Relaxed surfaces of V5S8 (C2/m)

Miller indices refer to the conventional cell with roughly a = 12.8 Å, b = 3.4 Å, c = 11.7 Å, beta = 117.2°. A slab's termination, or an adsorbate's site, needn't be the most stable one. Unless it was free, the lattice is the bulk crystal's, which may come from another functional.

A (001) slab (8 S and 5 V atoms, net moment 3.7 μB), relaxed in r2SCAN with the first 6 atoms held:
13
Lattice="3.3624 0 0 -1.6812 6.5551 0 0 0 22.9913" pbc="T T F"
S 0 2.17 9.929
V 1.681 3.811 9.967
S 0 5.646 10.322
S 1.681 3.848 12.378
V 0 5.451 12.905
S 0 0.592 12.959
S 1.681 0.986 7.189
S 1.681 4.311 7.622
V 0 2.64 7.743
V 1.681 6.523 8.768
V 0 0.228 15.142
S 0 5.06 15.182
S 1.681 1.483 16.013

A (100) slab (16 S and 10 V atoms, net moment 9.6 μB), relaxed in r2SCAN with the first 9 atoms held:
26
Lattice="3.3624 0 0 0 11.8748 0 0 0 26.2672" pbc="T T F"
V 0 5.982 11.615
V 0 0.032 11.696
V 1.681 2.618 11.685
V 1.681 8.543 11.766
S 1.681 10.689 12.865
S 1.681 4.808 13.069
S 0 1.775 13.157
S 0 7.739 13.198
V 0 5.725 14.585
S 0 8.402 7.374
V 1.681 8.697 8.821
S 1.681 0.87 10.214
S 1.681 6.769 10.171
S 0 9.739 10.331
S 0 3.835 10.521
S 0 3.63 15.874
S 1.681 6.585 16.152
S 0 9.564 16.324
V 1.681 2.949 17.226
S 1.681 0.718 17.275
V 0 5.371 17.578
V 1.681 8.546 17.739
V 0 11.072 17.927
S 1.681 4.347 18.948
S 0 7.324 18.898
S 1.681 10.253 19.344

A (201) slab (24 S and 15 V atoms, net moment 13.5 μB), relaxed in r2SCAN with the first 18 atoms held:
39
Lattice="3.3624 0 0 1.6812 16.0315 0 0 0 28.6032" pbc="T T F"
V 3.362 15.339 11.464
S 1.681 3.736 11.568
S 1.681 14.021 12.532
V 3.362 2.47 12.613
S 3.362 6.423 12.747
S 1.681 0.85 13.545
V 1.681 4.803 13.679
S 1.681 9.283 13.76
S 3.362 3.537 14.724
V 3.362 7.965 14.828
S 3.362 11.939 15.102
V 3.362 1.158 15.29
S 1.681 6.408 15.479
V 1.681 10.381 15.752
S 1.681 14.809 15.856
S 3.362 9.063 16.821
V 3.362 13.543 16.901
S 1.681 1.465 17.035
S 3.362 8.616 7.392
V 1.681 7.303 8.521
S 3.362 5.709 9.192
S 3.362 14.288 9.411
V 3.362 9.505 9.47
S 1.681 8.435 10.55
V 1.681 13.065 10.516
S 3.362 11.43 10.606
S 3.362 0.87 10.803
V 1.681 6.058 11.024
S 1.681 11.908 17.809
S 3.362 4.362 17.981
V 1.681 15.885 17.971
S 3.362 14.628 19.032
V 1.681 3 19.074
V 3.362 12.34 19.594
S 1.681 7.034 19.687
S 3.362 1.487 19.766
V 3.362 5.509 19.858
S 1.681 4.259 21.031
S 1.681 12.098 21.05

A (101) slab (32 S and 20 V atoms, net moment 17.3 μB), relaxed in r2SCAN with the first 30 atoms held:
52
Lattice="3.3624 0 0 0 21.423 0 0 0 30.3992" pbc="T T F"
S 1.681 15.097 11.597
S 0 4.323 11.8
S 1.681 9.943 12.133
S 0 20.592 12.335
V 0 8.169 12.722
V 1.681 18.936 12.661
S 0 17.43 13.444
S 1.681 6.72 13.492
S 1.681 1.83 13.649
V 1.681 4.275 13.571
S 0 12.543 13.698
V 0 0.381 14.419
V 1.681 11.038 14.481
S 0 9.381 14.806
S 1.681 20.03 15.009
S 0 4.227 15.342
S 1.681 14.876 15.544
V 1.681 2.453 15.931
V 0 13.22 15.87
S 0 1.004 16.701
S 1.681 11.714 16.652
V 0 19.982 16.78
S 1.681 6.827 16.907
S 0 17.537 16.858
V 1.681 16.088 17.628
V 0 5.322 17.69
S 1.681 3.665 18.015
S 0 14.314 18.217
S 1.681 19.934 18.551
S 0 9.16 18.753
S 0 2.391 7.324
S 0 20.829 8.085
V 1.681 0.929 8.222
S 1.681 10.394 8.92
S 1.681 4.848 9.119
V 0 3.227 9.493
S 1.681 1.674 10.292
V 0 9.873 10.302
S 0 7.523 10.417
S 1.681 18.061 10.491
V 1.681 6.086 11.206
V 0 16.618 11.433
V 1.681 7.51 18.971
V 0 18.225 18.978
S 1.681 11.963 19.807
S 0 6.132 19.894
S 1.681 16.852 19.918
V 1.681 14.394 19.985
V 0 10.608 20.493
S 0 14.224 21.838
V 1.681 12.481 22.052
S 0 10.896 22.743
